Relaxed structures: Na2SrO2

In Na2SrO2, every Na atom was replaced by Li, K or Rb. Each began in the structure of Na2SrO2, and the atoms and the lattice relaxed within its symmetry.

Na2SrO2 (P-3m1), relaxed in mBEEF (VASP):
{"group": "P-3m1", "cell": {"a": 3.769, "c": 6.152}, "sites": [["Na", "2d", "1/3", "2/3", 0.3757], ["O", "2d", "1/3", "2/3", 0.7629], ["Sr", "1a", 0, 0, 0]]}

Na2SrO2 (P-3m1), relaxed in PBEsol+D3 (SIESTA):
{"group": "P-3m1", "cell": {"a": 3.728, "c": 6.066}, "sites": [["Na", "2d", "1/3", "2/3", 0.3721], ["O", "2d", "1/3", "2/3", 0.7682], ["Sr", "1a", 0, 0, 0]]}

Li2SrO2 (P-3m1), relaxed in PBEsol+D3 (SIESTA):
{"group": "P-3m1", "cell": {"a": 3.459, "c": 5.633}, "sites": [["Li", "2d", "1/3", "2/3", 0.3913], ["O", "2d", "1/3", "2/3", 0.7332], ["Sr", "1a", 0, 0, 0]]}

K2SrO2 (P-3m1), relaxed in mBEEF (VASP) (doubtful: it relaxed to a cell whose proportions differ from the given one's by over 8%):
{"group": "P-3m1", "cell": {"a": 3.894, "c": 8.135}, "sites": [["K", "2d", "1/3", "2/3", 0.3288], ["O", "2d", "1/3", "2/3", 0.8238], ["Sr", "1a", 0, 0, 0]]}

Rb2SrO2 (P-3m1), relaxed in r2SCAN (VASP):
{"group": "P-3m1", "cell": {"a": 3.829, "c": 9.75}, "sites": [["O", "2d", "1/3", "2/3", 0.8539], ["Rb", "2d", "1/3", "2/3", 0.2977], ["Sr", "1a", 0, 0, 0]]}

Rb2SrO2 (P-3m1), relaxed in mBEEF (VASP):
{"group": "P-3m1", "cell": {"a": 3.863, "c": 10.219}, "sites": [["O", "2d", "1/3", "2/3", 0.8599], ["Rb", "2d", "1/3", "2/3", 0.2852], ["Sr", "1a", 0, 0, 0]]}

Rb2SrO2 (P-3m1), relaxed in PBEsol+D3 (SIESTA) (doubtful: it relaxed to a cell whose proportions differ from the given one's by over 8%):
{"group": "P-3m1", "cell": {"a": 3.759, "c": 8.888}, "sites": [["O", "2d", "1/3", "2/3", 0.8411], ["Rb", "2d", "1/3", "2/3", 0.3222], ["Sr", "1a", 0, 0, 0]]}
